Relaxed structures: R-3m KNdTe2(0001) on F-43m GaAs(111)B

6 cells of KNdTe2(0001) on 8 of GaAs(111)B, with [1-100] along [10-1]; the film is strained by +0.4% and +0.4% in the plane and −0.3% along its normal. The learned potential PET-MAD placed the film on the substrate, for up to three pairs of terminations. DFT then relaxed up to 6 Å on each side of the interface, with the rest of the substrate held and the rest of the film rigid, and the same atoms of each slab alone.

The interface (56 As, 56 Ga, 18 K, 18 Nd and 36 Te atoms), relaxed in r2SCAN+rVV10:
184
Lattice="7.9899 0 0 0 13.8389 0 0 0 60.48" pbc="T T F"
Ga 3.992 2.481 7.23
Ga 2.153 5.671 7.226
Ga 5.836 5.673 7.231
Ga 7.987 9.4 7.23
Ga 1.841 12.592 7.231
Ga 6.148 12.59 7.226
As 7.987 0.291 7.314
As 1.741 3.31 7.311
As 6.244 3.308 7.312
As 3.992 7.21 7.314
As 2.249 10.227 7.312
As 5.736 10.229 7.311
As 0 6.915 7.374
As 3.995 13.834 7.374
Ga 0.002 0.004 9.795
Ga 1.993 3.455 9.792
Ga 5.999 3.454 9.795
Ga 3.997 6.924 9.795
Ga 2.004 10.374 9.795
Ga 5.988 10.374 9.792
Ga 3.998 -0.001 9.87
Ga 0.003 6.918 9.87
As 3.996 4.611 10.649
As 0.001 11.53 10.649
As 1.993 1.155 10.659
As 6.001 1.155 10.66
As 0.002 4.604 10.659
As 2.006 8.074 10.66
As 5.988 8.075 10.659
As 3.997 11.524 10.659
Ga 1.998 1.153 13.096
Ga 5.992 1.153 13.096
Ga 0 4.613 13.096
Ga 3.995 4.613 13.096
Ga 1.998 8.073 13.096
Ga 5.992 8.073 13.096
Ga 0 11.532 13.096
Ga 3.995 11.532 13.096
As 0 2.307 13.912
As 3.995 2.307 13.912
As 1.998 5.766 13.912
As 5.992 5.766 13.912
As 0 9.226 13.912
As 3.995 9.226 13.912
As 1.998 12.686 13.912
As 5.992 12.686 13.912
Ga 0 2.307 16.358
Ga 3.995 2.307 16.358
Ga 1.998 5.766 16.358
Ga 5.992 5.766 16.358
Ga 0 9.226 16.358
Ga 3.995 9.226 16.358
Ga 1.998 12.686 16.358
Ga 5.992 12.686 16.358
As 0 0 17.174
As 3.995 0 17.174
As 1.998 3.46 17.174
As 5.992 3.46 17.174
As 0 6.919 17.174
As 3.995 6.919 17.174
As 1.998 10.379 17.174
As 5.992 10.379 17.174
Ga 0 0 19.62
Ga 3.995 0 19.62
Ga 1.998 3.46 19.62
Ga 5.992 3.46 19.62
Ga 0 6.919 19.62
Ga 3.995 6.919 19.62
Ga 1.998 10.379 19.62
Ga 5.992 10.379 19.62
As 1.998 1.153 20.436
As 5.992 1.153 20.436
As 0 4.613 20.436
As 3.995 4.613 20.436
As 1.998 8.073 20.436
As 5.992 8.073 20.436
As 0 11.532 20.436
As 3.995 11.532 20.436
Ga 1.998 1.153 22.882
Ga 5.992 1.153 22.882
Ga 0 4.613 22.882
Ga 3.995 4.613 22.882
Ga 1.998 8.073 22.882
Ga 5.992 8.073 22.882
Ga 0 11.532 22.882
Ga 3.995 11.532 22.882
As 3.996 2.305 23.632
As 7.987 2.311 23.628
As 5.996 5.765 23.646
As 3.994 9.231 23.643
As 1.999 12.684 23.635
As 0 9.223 23.654
As 1.998 5.767 23.858
As 5.988 12.687 23.867
Ga 4.076 2.31 26.043
Ga 7.873 2.407 26.036
Ga 1.998 12.624 26.046
Ga 6.011 5.626 26.062
Ga 0.076 9.277 26.077
Ga 3.922 9.296 26.059
Ga 2.024 5.752 26.447
Ga 5.978 12.718 26.472
As 0.142 0.14 26.971
As 2.011 3.289 26.977
As 4.169 7 26.979
As 3.841 0.076 27.062
As 5.935 3.434 27.101
As 7.841 6.987 27.069
As 5.994 10.229 27.055
As 2.001 10.415 27.075
Ga 2.021 1.17 28.52
Ga 5.936 8.079 28.553
K 7.987 4.139 29.34
K 2.195 8.104 29.253
K 7.981 11.866 29.299
Te 1.681 1.163 31.228
Te 5.705 8.083 31.253
Te 5.613 3.474 31.518
Te 5.622 12.688 31.485
Te 1.717 5.793 31.579
Te 1.717 10.366 31.617
Nd 6.934 1.16 33.146
Nd 3.038 3.482 33.205
Nd 7.012 5.719 33.212
Nd 7.009 10.445 33.217
Nd 3.045 12.683 33.199
Nd 2.987 8.076 33.292
Te 4.346 1.161 34.97
Te 0.351 3.468 34.97
Te 4.346 5.774 34.97
Te 0.351 8.081 34.97
Te 4.346 10.387 34.97
Te 0.351 12.694 34.97
K 1.682 1.161 37.249
K 5.677 3.468 37.249
K 1.682 5.774 37.249
K 5.677 8.081 37.249
K 1.682 10.387 37.249
K 5.677 12.694 37.249
Te 7.009 1.161 39.528
Te 3.014 3.468 39.528
Te 7.009 5.774 39.528
Te 3.014 8.081 39.528
Te 7.009 10.387 39.528
Te 3.014 12.694 39.528
Nd 4.346 1.161 41.294
Nd 0.351 3.468 41.294
Nd 4.346 5.774 41.294
Nd 0.351 8.081 41.294
Nd 4.346 10.387 41.294
Nd 0.351 12.694 41.294
Te 1.682 1.161 43.06
Te 5.677 3.468 43.06
Te 1.682 5.774 43.06
Te 5.677 8.081 43.06
Te 1.682 10.387 43.06
Te 5.677 12.694 43.06
K 7.009 1.161 45.339
K 3.014 3.468 45.339
K 7.009 5.774 45.339
K 3.014 8.081 45.339
K 7.009 10.387 45.339
K 3.014 12.694 45.339
Te 4.346 1.161 47.618
Te 0.351 3.468 47.618
Te 4.346 5.774 47.618
Te 0.351 8.081 47.618
Te 4.346 10.387 47.618
Te 0.351 12.694 47.618
Nd 1.706 1.159 49.419
Nd 5.658 3.464 49.427
Nd 1.706 5.772 49.419
Nd 5.658 8.077 49.427
Nd 1.706 10.384 49.419
Nd 5.658 12.69 49.427
Te 6.988 1.158 51.248
Te 3.043 3.467 51.225
Te 6.988 5.771 51.248
Te 3.043 8.08 51.225
Te 6.988 10.384 51.248
Te 3.043 12.693 51.225
K 0.375 3.462 53.17
K 0.375 8.075 53.17
K 0.375 12.688 53.17

The strained slab of R-3m KNdTe2(0001) alone (18 K, 18 Nd and 36 Te atoms), relaxed in r2SCAN+rVV10:
72
Lattice="7.9899 0 0 0 13.8389 0 0 0 38.4" pbc="T T F"
K 3.131 8.081 7.35
K 0.319 3.544 7.516
K 0.318 12.615 7.517
Te 1.703 1.16 9.39
Te 5.64 3.469 9.418
Te 1.719 5.817 9.418
Te 5.699 8.079 9.426
Te 1.718 10.342 9.418
Te 5.64 12.689 9.418
Nd 6.99 1.159 11.172
Nd 3.032 3.469 11.181
Nd 7.002 5.777 11.16
Nd 7.001 10.381 11.16
Nd 3.032 12.689 11.181
Nd 3.051 8.079 11.267
Te 4.355 1.16 12.945
Te 0.36 3.466 12.945
Te 4.355 5.773 12.945
Te 0.36 8.079 12.945
Te 4.355 10.386 12.945
Te 0.36 12.692 12.945
K 1.692 1.16 15.224
K 5.687 3.466 15.224
K 1.692 5.773 15.224
K 5.687 8.079 15.224
K 1.692 10.386 15.224
K 5.687 12.692 15.224
Te 7.018 1.16 17.503
Te 3.023 3.466 17.503
Te 7.018 5.773 17.503
Te 3.023 8.079 17.503
Te 7.018 10.386 17.503
Te 3.023 12.692 17.503
Nd 4.355 1.16 19.269
Nd 0.36 3.466 19.269
Nd 4.355 5.773 19.269
Nd 0.36 8.079 19.269
Nd 4.355 10.386 19.269
Nd 0.36 12.692 19.269
Te 1.692 1.16 21.035
Te 5.687 3.466 21.035
Te 1.692 5.773 21.035
Te 5.687 8.079 21.035
Te 1.692 10.386 21.035
Te 5.687 12.692 21.035
K 7.018 1.16 23.314
K 3.023 3.466 23.314
K 7.018 5.773 23.314
K 3.023 8.079 23.314
K 7.018 10.386 23.314
K 3.023 12.692 23.314
Te 4.355 1.16 25.593
Te 0.36 3.466 25.593
Te 4.355 5.773 25.593
Te 0.36 8.079 25.593
Te 4.355 10.386 25.593
Te 0.36 12.692 25.593
Nd 1.715 1.157 27.394
Nd 5.667 3.462 27.402
Nd 1.715 5.77 27.394
Nd 5.667 8.075 27.402
Nd 1.715 10.383 27.394
Nd 5.667 12.688 27.402
Te 6.997 1.157 29.223
Te 3.052 3.466 29.2
Te 6.997 5.77 29.223
Te 3.052 8.079 29.2
Te 6.997 10.383 29.223
Te 3.052 12.692 29.2
K 0.384 3.461 31.145
K 0.384 8.073 31.145
K 0.384 12.687 31.145

The interface (56 As, 56 Ga, 18 K, 18 Nd and 36 Te atoms), relaxed in r2SCAN+rVV10:
184
Lattice="7.9899 0 0 0 13.8389 0 0 0 64" pbc="T T F"
As 5.987 5.761 7.514
As 1.992 12.681 7.514
Ga 5.987 3.704 9.072
Ga 4.208 6.794 9.081
Ga 7.767 6.79 9.083
Ga 1.992 10.624 9.072
Ga 0.213 13.713 9.081
Ga 3.772 13.71 9.083
As 5.984 1.148 9.601
As 1.989 8.068 9.601
Ga 1.994 3.463 9.956
Ga 5.989 10.382 9.956
As 1.994 1.129 10.22
As 4.017 4.624 10.224
As 7.96 4.619 10.221
As 5.988 8.049 10.22
As 0.022 11.543 10.224
As 3.965 11.538 10.221
Ga 5.992 1.155 12.318
Ga 1.997 8.075 12.318
Ga 1.997 1.166 12.642
Ga 0.011 4.606 12.642
Ga 3.985 4.607 12.645
Ga 5.992 8.085 12.642
Ga 4.006 11.526 12.642
Ga 7.98 11.526 12.645
As 0 2.307 13.376
As 3.995 2.307 13.376
As 1.998 5.766 13.376
As 5.992 5.766 13.376
As 0 9.226 13.376
As 3.995 9.226 13.376
As 1.998 12.686 13.376
As 5.992 12.686 13.376
Ga 0 2.307 15.823
Ga 3.995 2.307 15.823
Ga 1.998 5.766 15.823
Ga 5.992 5.766 15.823
Ga 0 9.226 15.823
Ga 3.995 9.226 15.823
Ga 1.998 12.686 15.823
Ga 5.992 12.686 15.823
As 0 0 16.638
As 3.995 0 16.638
As 1.998 3.46 16.638
As 5.992 3.46 16.638
As 0 6.919 16.638
As 3.995 6.919 16.638
As 1.998 10.379 16.638
As 5.992 10.379 16.638
Ga 0 0 19.084
Ga 3.995 0 19.084
Ga 1.998 3.46 19.084
Ga 5.992 3.46 19.084
Ga 0 6.919 19.084
Ga 3.995 6.919 19.084
Ga 1.998 10.379 19.084
Ga 5.992 10.379 19.084
As 1.998 1.153 19.9
As 5.992 1.153 19.9
As 0 4.613 19.9
As 3.995 4.613 19.9
As 1.998 8.073 19.9
As 5.992 8.073 19.9
As 0 11.532 19.9
As 3.995 11.532 19.9
Ga 1.998 1.153 22.346
Ga 5.992 1.153 22.346
Ga 0 4.613 22.346
Ga 3.995 4.613 22.346
Ga 1.998 8.073 22.346
Ga 5.992 8.073 22.346
Ga 0 11.532 22.346
Ga 3.995 11.532 22.346
As 0 2.307 23.162
As 3.995 2.307 23.162
As 1.998 5.766 23.162
As 5.992 5.766 23.162
As 0 9.226 23.162
As 3.995 9.226 23.162
As 1.998 12.686 23.162
As 5.992 12.686 23.162
Ga 4.003 2.312 25.625
Ga 7.984 2.303 25.613
Ga 2.029 5.787 25.61
Ga 5.976 5.777 25.612
Ga 0.002 9.233 25.621
Ga 4.005 9.204 25.612
Ga 1.997 12.706 25.615
Ga 6 12.699 25.613
As 0.001 0.005 26.382
As 1.982 3.482 26.42
As 0.006 6.899 26.418
As 4.007 6.925 26.435
As 2.028 10.395 26.424
As 5.974 10.395 26.442
As 6.01 3.481 26.459
As 4.001 13.829 26.466
Ga 7.988 0.037 28.797
Ga 2.438 3.267 28.801
Ga 0.01 7.41 28.798
Ga 1.599 10.132 28.81
Ga 6.414 10.123 28.834
Ga 4.016 0.496 28.875
Ga 5.564 3.235 28.862
Ga 4.035 6.902 28.876
As 6.087 1.139 29.945
As 1.922 1.172 29.874
As 2.078 8.03 29.898
As 0.016 11.618 29.864
As 3.988 4.691 29.981
As 5.966 8.034 29.956
K 0.632 4.64 32.418
K 0.341 9.3 32.512
K 0.375 13.83 32.584
Te 5.794 4.649 34.615
Te 1.793 6.959 34.647
Te 5.74 0.033 34.684
Te 1.795 2.341 34.66
Te 5.741 9.264 34.68
Te 1.79 11.56 34.675
Nd 3.118 0.034 36.398
Nd 7.094 2.35 36.38
Nd 3.145 4.651 36.369
Nd 7.096 6.949 36.377
Nd 3.119 9.258 36.395
Nd 7.091 11.566 36.397
Te 0.449 0.035 38.175
Te 4.444 2.342 38.175
Te 0.449 4.648 38.175
Te 4.444 6.955 38.175
Te 0.449 9.261 38.175
Te 4.444 11.568 38.175
K 5.776 0.035 40.454
K 1.781 2.342 40.454
K 5.776 4.648 40.454
K 1.781 6.955 40.454
K 5.776 9.261 40.454
K 1.781 11.568 40.454
Te 3.113 0.035 42.733
Te 7.108 2.342 42.733
Te 3.113 4.648 42.733
Te 7.108 6.955 42.733
Te 3.113 9.261 42.733
Te 7.108 11.568 42.733
Nd 0.449 0.035 44.499
Nd 4.444 2.342 44.499
Nd 0.449 4.648 44.499
Nd 4.444 6.955 44.499
Nd 0.449 9.261 44.499
Nd 4.444 11.568 44.499
Te 5.776 0.035 46.265
Te 1.781 2.342 46.265
Te 5.776 4.648 46.265
Te 1.781 6.955 46.265
Te 5.776 9.261 46.265
Te 1.781 11.568 46.265
K 3.113 0.035 48.544
K 7.108 2.342 48.544
K 3.113 4.648 48.544
K 7.108 6.955 48.544
K 3.113 9.261 48.544
K 7.108 11.568 48.544
Te 0.449 0.035 50.823
Te 4.444 2.342 50.823
Te 0.449 4.648 50.823
Te 4.444 6.955 50.823
Te 0.449 9.261 50.823
Te 4.444 11.568 50.823
Nd 5.757 0.031 52.633
Nd 1.804 2.339 52.624
Nd 5.757 4.644 52.633
Nd 1.804 6.952 52.624
Nd 5.757 9.257 52.633
Nd 1.804 11.565 52.624
Te 3.141 0.035 54.43
Te 3.141 4.648 54.43
Te 3.141 9.261 54.43
Te 7.087 2.339 54.453
Te 7.087 6.952 54.453
Te 7.087 11.565 54.453
K 0.473 0.029 56.375
K 0.473 4.642 56.375
K 0.473 9.255 56.375
